Relaxed crystal structures

LuYPt2In (P42/mnm), relaxed in r2SCAN:
{"group": "P4_2/mnm", "cell": {"a": 7.697, "c": 7.223}, "sites": [["Y", "4f", 0.1683, 0.1683, 0], ["Lu", "4g", 0.3305, 0.6695, 0], ["Pt", "8j", 0.3691, 0.3691, 0.2465], ["In", "4d", 0, 0.5, 0.25]]}

GdYPt2In (P42/mnm), relaxed in r2SCAN:
{"group": "P4_2/mnm", "cell": {"a": 7.728, "c": 7.439}, "sites": [["Y", "4f", 0.1711, 0.1711, 0], ["Gd", "4g", 0.3297, 0.6703, 0], ["Pt", "8j", 0.3694, 0.3694, 0.2519], ["In", "4d", 0, 0.5, 0.25]]}

LaYPt2In (P42/mnm), relaxed in r2SCAN:
{"group": "P4_2/mnm", "cell": {"a": 7.822, "c": 7.638}, "sites": [["La", "4f", 0.1707, 0.1707, 0], ["Y", "4g", 0.327, 0.673, 0], ["Pt", "8j", 0.3696, 0.3696, 0.2412], ["In", "4d", 0, 0.5, 0.25]]}
